Relaxed structures from a DFT study of Cu substituting for Rh at the Σ5 (310)[001] symmetric tilt grain boundary in CsCl-type RhAl

They can include metastable forms and reference structures, such as a clean host or a free molecule. Learned potentials proposed many of the starting structures, and made any amorphous part.

A periodic cell (Al78CuRh77), relaxed in r2SCAN with the first 24 atoms held:
156
Lattice="8.9356 0 0 0 9.419 0 0 0 25.4271" pbc="T T T"
Rh 0 4.357 0
Rh 2.979 4.357 0
Rh 5.957 4.357 0
Al 1.489 8.92 0
Al 4.468 8.92 0
Al 7.446 8.92 0
Rh 0 1.324 1.293
Rh 2.979 1.324 1.293
Rh 5.957 1.324 1.293
Al 1.489 6.071 1.302
Al 4.468 6.071 1.302
Al 7.446 6.071 1.302
Al 1.489 3.238 1.938
Al 4.468 3.238 1.938
Al 7.446 3.238 1.938
Al 1.489 3.238 23.49
Al 4.468 3.238 23.49
Al 7.446 3.238 23.49
Rh 0 1.324 24.134
Rh 2.979 1.324 24.134
Rh 5.957 1.324 24.134
Al 1.489 6.071 24.125
Al 4.468 6.071 24.125
Al 7.446 6.071 24.125
Rh 0 7.963 2.083
Rh 2.978 7.962 2.08
Rh 5.958 7.962 2.079
Al 1.489 0.448 3.059
Al 4.468 0.447 3.058
Al 7.446 0.448 3.059
Rh -0.001 5.105 3.063
Rh 2.978 5.106 3.062
Rh 5.957 5.106 3.062
Rh 0 2.354 4.026
Rh 2.977 2.354 4.023
Rh 5.957 2.354 4.023
Al 1.488 7.059 3.973
Al 4.467 7.059 3.972
Al 7.447 7.059 3.973
Al 1.488 4.206 4.954
Al 4.467 4.206 4.952
Al 7.446 4.206 4.954
Rh -0.001 8.935 4.963
Rh 2.978 8.935 4.958
Rh 5.956 8.935 4.958
Al 1.49 1.419 5.876
Al 4.467 1.42 5.871
Al 7.444 1.419 5.876
Rh -0.001 6.117 5.878
Rh 2.976 6.114 5.868
Rh 5.958 6.114 5.868
Al 1.487 7.997 6.847
Al 4.467 7.995 6.844
Al 7.447 7.997 6.847
Rh 2.978 3.303 6.858
Rh 5.956 3.303 6.858
Rh 8.935 3.305 6.864
Rh -0.001 0.48 7.762
Rh 2.984 0.481 7.757
Rh 5.95 0.481 7.757
Al 1.486 5.214 7.774
Al 4.467 5.21 7.77
Al 7.447 5.214 7.774
Al 1.49 2.359 8.747
Al 7.444 2.359 8.747
Rh 2.972 7.061 8.703
Rh 5.961 7.061 8.703
Al 4.467 2.351 8.751
Rh 8.934 7.088 8.768
Al 1.506 8.989 9.635
Al 7.427 8.99 9.635
Rh -0.001 4.324 9.666
Rh 2.98 4.303 9.659
Rh 5.955 4.303 9.659
Al 4.466 8.958 9.678
Rh -0.001 1.414 10.63
Rh 2.973 1.447 10.648
Rh 5.96 1.447 10.648
Al 1.493 6.148 10.789
Al 7.441 6.148 10.79
Al 4.468 6.184 10.794
Al 1.484 3.33 11.416
Al 4.466 3.343 11.418
Al 7.45 3.33 11.416
Rh 2.925 8.079 11.413
Rh 6.008 8.08 11.412
Cu 8.935 8.119 11.415
Al 1.484 0.519 12.734
Al 4.468 0.489 12.719
Al 7.453 0.519 12.733
Rh 0 5.027 12.719
Rh 2.976 5.059 12.718
Rh 5.96 5.058 12.718
Rh 0.003 8.082 13.93
Al 1.502 3.34 14.022
Al 4.47 3.344 14.022
Al 7.438 3.34 14.022
Rh 2.98 8.091 13.998
Rh 5.963 8.091 13.998
Al 1.487 6.175 14.643
Al 4.47 6.179 14.65
Al 7.453 6.174 14.644
Rh 0.003 1.455 14.789
Rh 2.985 1.451 14.797
Rh 5.958 1.45 14.797
Al 1.478 8.96 15.746
Al 7.463 8.96 15.746
Rh 0.002 4.304 15.769
Rh 2.981 4.31 15.775
Rh 5.958 4.31 15.775
Al 4.471 8.962 15.769
Al 1.491 2.354 16.686
Al 4.47 2.355 16.688
Al 7.448 2.354 16.686
Rh 0.002 7.058 16.713
Rh 2.979 7.063 16.73
Rh 5.962 7.063 16.73
Rh 0.002 0.475 17.661
Rh 2.978 0.476 17.663
Rh 5.961 0.476 17.663
Al 1.491 5.209 17.66
Al 4.47 5.213 17.662
Al 7.448 5.209 17.66
Rh 0.002 3.301 18.572
Rh 2.98 3.302 18.572
Rh 5.959 3.301 18.572
Al 1.49 7.996 18.581
Al 4.469 7.996 18.584
Al 7.449 7.996 18.581
Al 4.469 1.414 19.548
Al 1.49 1.415 19.55
Al 7.447 1.415 19.55
Rh 0.001 6.112 19.561
Rh 2.978 6.112 19.566
Rh 5.959 6.112 19.566
Al 1.49 4.203 20.477
Al 4.468 4.204 20.477
Al 7.447 4.203 20.477
Rh 0.001 8.933 20.467
Rh 2.979 8.933 20.468
Rh 5.958 8.933 20.468
Rh 0 2.351 21.403
Rh 2.979 2.351 21.403
Rh 5.957 2.351 21.403
Al 1.489 7.058 21.456
Al 4.468 7.058 21.456
Al 7.447 7.058 21.456
Al 1.49 0.448 22.368
Al 4.468 0.448 22.367
Al 7.446 0.448 22.368
Rh 0 5.104 22.367
Rh 2.979 5.104 22.368
Rh 5.957 5.104 22.368
Rh -0.001 7.962 23.348
Rh 2.978 7.962 23.348
Rh 5.957 7.962 23.348

A periodic cell (Al78CuRh77), relaxed in r2SCAN with the first 24 atoms held:
156
Lattice="8.9356 0 0 0 9.419 0 0 0 25.4271" pbc="T T T"
Rh 0 4.357 0
Rh 2.979 4.357 0
Rh 5.957 4.357 0
Al 1.489 8.92 0
Al 4.468 8.92 0
Al 7.446 8.92 0
Rh 0 1.324 1.293
Rh 2.979 1.324 1.293
Rh 5.957 1.324 1.293
Al 1.489 6.071 1.302
Al 4.468 6.071 1.302
Al 7.446 6.071 1.302
Al 1.489 3.238 1.938
Al 4.468 3.238 1.938
Al 7.446 3.238 1.938
Al 1.489 3.238 23.49
Al 4.468 3.238 23.49
Al 7.446 3.238 23.49
Rh 0 1.324 24.134
Rh 2.979 1.324 24.134
Rh 5.957 1.324 24.134
Al 1.489 6.071 24.125
Al 4.468 6.071 24.125
Al 7.446 6.071 24.125
Rh 0 7.964 2.077
Rh 2.978 7.965 2.08
Rh 5.957 7.965 2.08
Al 1.489 0.451 3.058
Al 4.468 0.451 3.058
Al 7.446 0.451 3.058
Rh -0.001 5.109 3.059
Rh 2.978 5.108 3.058
Rh 5.957 5.108 3.058
Rh 0 2.359 4.025
Rh 2.978 2.358 4.021
Rh 5.957 2.358 4.021
Al 1.489 7.064 3.969
Al 4.467 7.065 3.97
Al 7.446 7.064 3.969
Al 1.489 4.213 4.949
Al 4.467 4.213 4.945
Al 7.446 4.213 4.95
Rh -0.001 8.944 4.961
Rh 2.978 8.944 4.96
Rh 5.957 8.944 4.96
Al 1.488 1.427 5.874
Al 4.467 1.427 5.874
Al 7.446 1.427 5.874
Rh -0.001 6.122 5.863
Rh 2.978 6.122 5.86
Rh 5.956 6.122 5.86
Rh 2.98 3.314 6.849
Rh 5.954 3.314 6.85
Al 1.489 8.009 6.839
Al 4.467 8.008 6.842
Al 7.445 8.009 6.839
Rh 8.935 3.316 6.859
Rh 2.978 0.495 7.765
Rh 5.956 0.495 7.764
Rh 8.935 0.513 7.782
Al 1.488 5.225 7.766
Al 4.467 5.218 7.761
Al 7.446 5.225 7.766
Al 1.494 2.382 8.734
Al 7.44 2.383 8.734
Rh 2.98 7.069 8.695
Rh 5.953 7.068 8.695
Rh 8.935 7.085 8.691
Al 4.467 2.367 8.754
Al 1.503 8.968 9.631
Al 7.43 8.968 9.631
Rh 0 4.321 9.665
Rh 2.978 4.322 9.655
Rh 5.957 4.322 9.655
Al 4.467 8.987 9.66
Cu 8.934 1.411 10.632
Rh 2.928 1.472 10.634
Rh 6.005 1.472 10.633
Al 1.48 6.193 10.797
Al 4.467 6.186 10.793
Al 7.454 6.193 10.798
Al 4.466 3.343 11.414
Al 1.505 3.369 11.411
Al 7.429 3.367 11.411
Rh 2.972 8.114 11.417
Rh 5.961 8.114 11.417
Rh 8.934 8.159 11.389
Al 4.468 0.493 12.721
Rh 0 5.004 12.725
Rh 2.982 5.07 12.73
Rh 5.954 5.069 12.73
Al 1.522 0.469 12.76
Al 7.415 0.471 12.76
Al 1.501 3.315 14.01
Al 4.47 3.329 14.016
Al 7.439 3.314 14.01
Rh 0.003 8.065 13.998
Rh 2.99 8.068 14.014
Rh 5.952 8.068 14.014
Al 1.489 6.157 14.655
Al 4.47 6.155 14.671
Al 7.45 6.156 14.655
Rh 0.003 1.427 14.776
Rh 2.989 1.433 14.808
Rh 5.952 1.433 14.808
Rh 0.002 4.288 15.768
Rh 2.979 4.291 15.775
Rh 5.96 4.291 15.776
Al 1.491 8.946 15.767
Al 4.47 8.947 15.782
Al 7.449 8.946 15.767
Al 1.49 2.342 16.684
Al 4.469 2.344 16.694
Al 7.449 2.342 16.684
Rh 0.002 7.047 16.733
Rh 2.98 7.046 16.741
Rh 5.96 7.046 16.741
Rh 0.001 0.469 17.659
Rh 2.978 0.466 17.673
Rh 5.96 0.466 17.673
Al 1.49 5.196 17.663
Al 4.469 5.197 17.666
Al 7.449 5.196 17.663
Rh 0.001 3.291 18.573
Rh 2.979 3.292 18.576
Rh 5.96 3.291 18.576
Al 1.49 7.986 18.589
Al 4.469 7.985 18.593
Al 7.448 7.986 18.589
Al 1.49 1.408 19.553
Al 4.468 1.407 19.555
Al 7.447 1.408 19.553
Rh 0 6.103 19.567
Rh 2.978 6.102 19.571
Rh 5.958 6.102 19.571
Al 1.49 4.196 20.48
Al 4.468 4.196 20.48
Al 7.447 4.196 20.48
Rh 0.001 8.929 20.468
Rh 2.979 8.927 20.474
Rh 5.958 8.927 20.474
Rh 0 2.346 21.405
Rh 2.978 2.346 21.405
Rh 5.957 2.346 21.406
Al 1.489 7.053 21.458
Al 4.468 7.053 21.459
Al 7.447 7.053 21.458
Al 1.489 0.445 22.371
Al 4.468 0.444 22.371
Al 7.447 0.445 22.371
Rh 0 5.101 22.369
Rh 2.978 5.1 22.371
Rh 5.957 5.1 22.371
Rh -0.001 7.961 23.348
Rh 2.978 7.96 23.35
Rh 5.957 7.96 23.35

A periodic cell (Al78CuRh77), relaxed in r2SCAN with the first 24 atoms held:
156
Lattice="8.9356 0 0 0 9.419 0 0 0 25.4271" pbc="T T T"
Rh 0 4.357 0
Rh 2.979 4.357 0
Rh 5.957 4.357 0
Al 1.489 8.92 0
Al 4.468 8.92 0
Al 7.446 8.92 0
Rh 0 1.324 1.293
Rh 2.979 1.324 1.293
Rh 5.957 1.324 1.293
Al 1.489 6.071 1.302
Al 4.468 6.071 1.302
Al 7.446 6.071 1.302
Al 1.489 3.238 1.938
Al 4.468 3.238 1.938
Al 7.446 3.238 1.938
Al 1.489 3.238 23.49
Al 4.468 3.238 23.49
Al 7.446 3.238 23.49
Rh 0 1.324 24.134
Rh 2.979 1.324 24.134
Rh 5.957 1.324 24.134
Al 1.489 6.071 24.125
Al 4.468 6.071 24.125
Al 7.446 6.071 24.125
Rh 0 7.963 2.079
Rh 2.978 7.962 2.076
Rh 5.958 7.962 2.076
Al 1.489 0.447 3.057
Al 4.468 0.447 3.058
Al 7.446 0.447 3.058
Rh -0.001 5.108 3.059
Rh 2.979 5.105 3.057
Rh 5.956 5.105 3.057
Rh 0 2.351 4.01
Rh 2.979 2.353 4.02
Rh 5.955 2.353 4.02
Al 1.489 7.061 3.97
Al 4.468 7.063 3.966
Al 7.446 7.061 3.97
Al 1.488 4.202 4.944
Al 4.467 4.204 4.95
Al 7.447 4.202 4.944
Rh -0.001 8.936 4.96
Rh 2.978 8.936 4.957
Rh 5.957 8.936 4.957
Al 1.487 1.419 5.871
Al 4.467 1.417 5.875
Al 7.447 1.42 5.871
Rh -0.001 6.115 5.861
Rh 2.982 6.116 5.856
Rh 5.953 6.116 5.856
Rh 8.935 3.306 6.846
Al 1.486 8 6.846
Al 4.467 7.997 6.845
Al 7.449 8 6.846
Rh 2.978 3.301 6.851
Rh 5.956 3.301 6.851
Al 1.502 5.213 7.739
Al 7.431 5.213 7.74
Rh 2.979 0.479 7.761
Rh 5.955 0.479 7.761
Rh 8.935 0.488 7.761
Al 4.467 5.21 7.773
Al 1.49 2.356 8.738
Al 7.443 2.356 8.738
Rh -0.001 7.033 8.707
Rh 2.974 7.065 8.7
Rh 5.96 7.065 8.7
Al 4.467 2.369 8.753
Cu -0.001 4.321 9.534
Rh 2.945 4.319 9.656
Rh 5.988 4.32 9.657
Al 1.486 8.976 9.66
Al 4.466 8.992 9.665
Al 7.447 8.975 9.661
Rh 2.966 1.484 10.647
Rh 5.966 1.484 10.646
Rh 8.934 1.466 10.637
Al 1.486 6.174 10.798
Al 4.467 6.182 10.781
Al 7.448 6.173 10.799
Al 1.432 3.394 11.403
Al 4.466 3.38 11.405
Al 7.501 3.394 11.403
Rh 2.977 8.111 11.423
Rh 5.955 8.111 11.423
Rh 8.934 8.077 11.416
Al 1.478 0.506 12.716
Al 4.468 0.509 12.712
Al 7.458 0.507 12.716
Rh 2.973 5.082 12.73
Rh 5.962 5.081 12.73
Rh 0 5.117 12.794
Al 1.481 3.358 14.017
Al 4.47 3.353 14.013
Al 7.458 3.358 14.017
Rh 0.002 8.091 14.006
Rh 2.981 8.094 14.005
Rh 5.96 8.095 14.005
Al 1.495 6.183 14.682
Al 4.469 6.181 14.659
Al 7.443 6.183 14.683
Rh 0.003 1.455 14.795
Rh 2.98 1.459 14.788
Rh 5.961 1.459 14.787
Rh 0.002 4.305 15.804
Rh 2.981 4.309 15.778
Rh 5.957 4.309 15.778
Al 1.491 8.971 15.769
Al 4.47 8.972 15.768
Al 7.449 8.972 15.77
Al 1.49 2.358 16.687
Al 4.469 2.357 16.682
Al 7.449 2.358 16.687
Rh 0.002 7.069 16.742
Rh 2.981 7.067 16.74
Rh 5.958 7.067 16.74
Rh 0.001 0.482 17.672
Rh 2.98 0.482 17.67
Rh 5.958 0.482 17.67
Al 1.492 5.212 17.671
Al 4.469 5.213 17.666
Al 7.446 5.212 17.671
Rh 0.001 3.301 18.585
Rh 2.981 3.304 18.575
Rh 5.958 3.304 18.575
Al 1.491 8.001 18.592
Al 4.469 8.001 18.592
Al 7.447 8.001 18.592
Al 1.49 1.419 19.555
Al 4.468 1.419 19.554
Al 7.447 1.419 19.555
Rh 0 6.115 19.572
Rh 2.979 6.114 19.573
Rh 5.957 6.114 19.573
Al 1.49 4.204 20.481
Al 4.468 4.204 20.48
Al 7.447 4.204 20.481
Rh 0.001 8.936 20.475
Rh 2.979 8.936 20.474
Rh 5.958 8.936 20.474
Rh 0 2.353 21.41
Rh 2.979 2.353 21.407
Rh 5.957 2.353 21.407
Al 1.489 7.06 21.46
Al 4.468 7.06 21.461
Al 7.447 7.06 21.46
Al 1.489 0.449 22.371
Al 4.468 0.449 22.371
Al 7.447 0.449 22.371
Rh 0 5.106 22.37
Rh 2.979 5.104 22.372
Rh 5.957 5.104 22.371
Rh -0.001 7.963 23.351
Rh 2.978 7.962 23.351
Rh 5.956 7.963 23.351

A periodic cell (Al78CuRh77), relaxed in r2SCAN with the first 24 atoms held:
156
Lattice="8.9356 0 0 0 9.419 0 0 0 25.4271" pbc="T T T"
Rh 0 4.357 0
Rh 2.979 4.357 0
Rh 5.957 4.357 0
Al 1.489 8.92 0
Al 4.468 8.92 0
Al 7.446 8.92 0
Rh 0 1.324 1.293
Rh 2.979 1.324 1.293
Rh 5.957 1.324 1.293
Al 1.489 6.071 1.302
Al 4.468 6.071 1.302
Al 7.446 6.071 1.302
Al 1.489 3.238 1.938
Al 4.468 3.238 1.938
Al 7.446 3.238 1.938
Al 1.489 3.238 23.49
Al 4.468 3.238 23.49
Al 7.446 3.238 23.49
Rh 0 1.324 24.134
Rh 2.979 1.324 24.134
Rh 5.957 1.324 24.134
Al 1.489 6.071 24.125
Al 4.468 6.071 24.125
Al 7.446 6.071 24.125
Rh 0 7.962 2.074
Rh 2.978 7.962 2.073
Rh 5.958 7.962 2.073
Al 1.489 0.447 3.053
Al 4.468 0.446 3.053
Al 7.446 0.447 3.053
Rh -0.001 5.106 3.054
Rh 2.978 5.104 3.053
Rh 5.956 5.104 3.053
Rh 0 2.349 4.008
Rh 2.979 2.352 4.016
Rh 5.956 2.352 4.016
Al 1.489 7.06 3.964
Al 4.468 7.061 3.962
Al 7.446 7.06 3.964
Al 1.488 4.201 4.94
Al 4.467 4.203 4.944
Al 7.446 4.201 4.94
Rh 2.978 8.936 4.948
Rh 5.957 8.936 4.948
Rh -0.001 8.936 4.95
Rh -0.001 6.114 5.849
Rh 2.979 6.113 5.849
Rh 5.955 6.113 5.849
Al 1.488 1.417 5.868
Al 4.467 1.416 5.87
Al 7.446 1.417 5.868
Rh -0.001 3.292 6.821
Rh 2.979 3.3 6.844
Rh 5.955 3.3 6.844
Al 1.49 8.002 6.83
Al 4.467 8.004 6.826
Al 7.444 8.002 6.83
Al 1.49 5.207 7.743
Al 7.444 5.207 7.742
Rh 2.977 0.481 7.754
Rh 5.957 0.481 7.754
Rh 8.935 0.481 7.761
Al 4.467 5.212 7.752
Al 1.484 2.356 8.739
Al 4.467 2.354 8.739
Al 7.45 2.356 8.739
Rh 2.98 7.069 8.677
Rh 5.953 7.069 8.677
Rh 8.935 7.066 8.673
Rh 2.98 4.311 9.638
Rh 5.954 4.311 9.638
Rh 8.935 4.303 9.604
Al 1.483 8.982 9.663
Al 4.466 8.971 9.659
Al 7.45 8.982 9.663
Rh 2.981 1.455 10.633
Rh 5.951 1.454 10.632
Rh 8.934 1.487 10.673
Al 1.497 6.179 10.695
Al 7.436 6.18 10.695
Al 4.467 6.175 10.769
Al 1.489 3.375 11.406
Al 4.466 3.364 11.414
Al 7.443 3.374 11.405
Rh 2.973 8.083 11.419
Rh 5.959 8.083 11.419
Rh 8.934 8.062 11.409
Al 1.482 0.488 12.715
Al 4.468 0.501 12.715
Al 7.454 0.489 12.715
Rh 2.908 5.077 12.717
Rh 6.026 5.077 12.718
Cu -0.001 5.413 12.718
Al 1.492 3.376 14.026
Al 4.469 3.365 14.018
Al 7.447 3.375 14.026
Rh 0.002 8.062 14.018
Rh 2.977 8.083 14.008
Rh 5.963 8.083 14.008
Al 1.5 6.182 14.736
Al 4.469 6.177 14.662
Al 7.439 6.182 14.736
Rh 0.002 1.487 14.758
Rh 2.985 1.456 14.797
Rh 5.955 1.455 14.798
Rh 0.002 4.304 15.826
Rh 2.982 4.311 15.792
Rh 5.956 4.311 15.792
Al 1.486 8.981 15.765
Al 4.47 8.97 15.769
Al 7.453 8.981 15.765
Al 1.486 2.357 16.691
Al 4.469 2.354 16.691
Al 7.452 2.357 16.691
Rh 0.002 7.067 16.755
Rh 2.983 7.07 16.752
Rh 5.956 7.071 16.752
Rh 0.001 0.482 17.667
Rh 2.979 0.482 17.675
Rh 5.959 0.482 17.675
Al 1.492 5.208 17.687
Al 4.469 5.213 17.677
Al 7.446 5.208 17.686
Rh 0.001 3.293 18.608
Rh 2.981 3.301 18.585
Rh 5.957 3.301 18.584
Al 1.492 8.002 18.598
Al 4.469 8.004 18.602
Al 7.446 8.002 18.599
Al 1.489 1.417 19.56
Al 4.468 1.417 19.558
Al 7.447 1.417 19.56
Rh 0.001 6.115 19.579
Rh 2.98 6.114 19.58
Rh 5.957 6.114 19.58
Al 1.49 4.201 20.488
Al 4.468 4.203 20.484
Al 7.447 4.201 20.488
Rh 0.001 8.936 20.477
Rh 2.978 8.936 20.48
Rh 5.958 8.936 20.48
Rh 0 2.349 21.42
Rh 2.979 2.351 21.412
Rh 5.956 2.351 21.411
Al 1.489 7.06 21.464
Al 4.468 7.06 21.465
Al 7.447 7.06 21.464
Al 1.489 0.448 22.374
Al 4.468 0.448 22.374
Al 7.447 0.448 22.374
Rh 0 5.106 22.374
Rh 2.979 5.104 22.375
Rh 5.957 5.104 22.375
Rh -0.001 7.962 23.353
Rh 2.977 7.962 23.354
Rh 5.957 7.962 23.354

A slab (Al78CuRh77), relaxed in r2SCAN with the first 24 atoms held:
156
Lattice="8.9356 0 0 0 9.419 0 0 0 38.47" pbc="T T F"
Al 1.491 3.22 15.878
Al 4.47 3.22 15.878
Al 7.448 3.22 15.878
Rh 0.002 1.298 16.538
Rh 2.98 1.298 16.538
Rh 5.959 1.298 16.538
Al 1.491 6.065 16.52
Al 4.47 6.065 16.52
Al 7.448 6.065 16.52
Rh 0.002 4.334 17.822
Rh 2.98 4.334 17.822
Rh 5.959 4.334 17.822
Al 1.491 8.882 17.813
Al 4.47 8.882 17.813
Al 7.448 8.882 17.813
Rh 0.002 1.294 19.109
Rh 2.98 1.294 19.109
Rh 5.959 1.294 19.109
Al 1.491 6.041 19.126
Al 4.47 6.041 19.126
Al 7.448 6.041 19.126
Al 1.491 3.213 19.758
Al 4.47 3.213 19.758
Al 7.448 3.213 19.758
Al 1.492 3.184 6.508
Al 4.47 3.184 6.508
Al 7.449 3.184 6.508
Rh 0.002 1.374 7.343
Rh 2.981 1.374 7.343
Rh 5.959 1.374 7.343
Al 1.491 8.889 8.114
Al 4.469 8.889 8.114
Al 7.448 8.889 8.114
Rh 0.003 4.237 8.2
Rh 2.981 4.237 8.2
Rh 5.96 4.237 8.2
Al 1.491 2.373 9.123
Al 4.47 2.373 9.123
Al 7.448 2.373 9.123
Rh 0.001 7.11 9.135
Rh 2.979 7.11 9.135
Rh 5.958 7.11 9.135
Al 1.491 5.227 9.983
Al 4.47 5.227 9.983
Al 7.448 5.227 9.983
Rh 0.001 0.483 10.09
Rh 2.98 0.483 10.09
Rh 5.959 0.483 10.09
Al 1.491 7.981 10.947
Al 4.469 7.981 10.947
Al 7.448 7.981 10.947
Rh 0.002 3.31 11.011
Rh 2.981 3.311 11.011
Rh 5.959 3.311 11.011
Al 1.491 1.413 11.94
Al 4.469 1.413 11.94
Al 7.448 1.413 11.94
Rh 0.002 6.096 11.978
Rh 2.98 6.096 11.978
Rh 5.959 6.096 11.978
Al 1.491 4.203 12.873
Al 4.47 4.203 12.873
Al 7.448 4.203 12.873
Rh 0.001 8.922 12.863
Rh 2.98 8.922 12.862
Rh 5.959 8.922 12.862
Rh 0.001 2.344 13.82
Rh 2.98 2.344 13.82
Rh 5.958 2.344 13.82
Al 1.491 7.047 13.834
Al 4.469 7.048 13.834
Al 7.448 7.047 13.834
Al 1.491 0.436 14.751
Al 4.469 0.436 14.751
Al 7.448 0.436 14.751
Rh 0.002 5.09 14.783
Rh 2.98 5.09 14.783
Rh 5.959 5.09 14.783
Rh 0.002 7.951 15.736
Rh 2.98 7.951 15.736
Rh 5.959 7.951 15.736
Rh 0.001 7.935 19.902
Rh 2.98 7.935 19.902
Rh 5.958 7.935 19.903
Al 1.491 0.422 20.875
Al 4.469 0.422 20.874
Al 7.448 0.422 20.874
Rh 0.001 5.075 20.879
Rh 2.981 5.08 20.887
Rh 5.958 5.08 20.887
Rh 0.001 2.323 21.839
Rh 2.98 2.324 21.838
Rh 5.958 2.324 21.838
Al 1.491 7.028 21.793
Al 4.469 7.029 21.796
Al 7.448 7.028 21.793
Al 1.491 4.175 22.772
Al 4.469 4.175 22.774
Al 7.448 4.175 22.772
Rh 0.002 8.912 22.782
Rh 2.98 8.911 22.781
Rh 5.959 8.911 22.781
Al 1.491 1.392 23.692
Al 4.469 1.392 23.691
Al 7.447 1.392 23.693
Rh 0.002 6.079 23.678
Rh 2.981 6.087 23.699
Rh 5.958 6.086 23.699
Al 1.491 7.977 24.646
Al 7.448 7.977 24.646
Rh 0.002 3.263 24.667
Rh 2.98 3.264 24.665
Rh 5.959 3.264 24.665
Al 4.47 7.981 24.651
Rh 0.002 0.463 25.602
Rh 2.98 0.463 25.597
Rh 5.959 0.463 25.597
Al 1.491 5.153 25.597
Al 4.469 5.155 25.602
Al 7.448 5.153 25.597
Rh 0.001 7.037 26.485
Rh 2.98 7.054 26.522
Rh 5.958 7.054 26.522
Al 1.491 2.333 26.586
Al 4.47 2.335 26.581
Al 7.448 2.333 26.586
Rh 0.001 4.206 27.463
Rh 2.979 4.21 27.456
Rh 5.96 4.21 27.456
Al 1.489 8.974 27.476
Al 4.469 8.98 27.485
Al 7.45 8.974 27.476
Al 1.486 6.113 28.41
Al 4.469 6.111 28.413
Al 7.452 6.113 28.409
Rh 0.002 1.452 28.542
Rh 2.982 1.457 28.521
Rh 5.957 1.457 28.521
Rh 0.002 8.037 29.26
Rh 2.977 8.028 29.278
Rh 5.962 8.028 29.278
Al 1.488 3.344 29.498
Al 4.469 3.336 29.489
Al 7.45 3.343 29.498
Rh 2.984 5.236 30.197
Rh 5.954 5.236 30.197
Rh 0.001 5.255 30.202
Al 1.502 0.411 30.344
Al 7.437 0.411 30.343
Al 4.47 0.403 30.369
Al 1.499 6.979 31.217
Al 4.469 7.001 31.224
Al 7.44 6.979 31.217
Rh 2.917 8.787 32.018
Rh 6.023 8.786 32.018
Cu 0.002 8.815 32.087
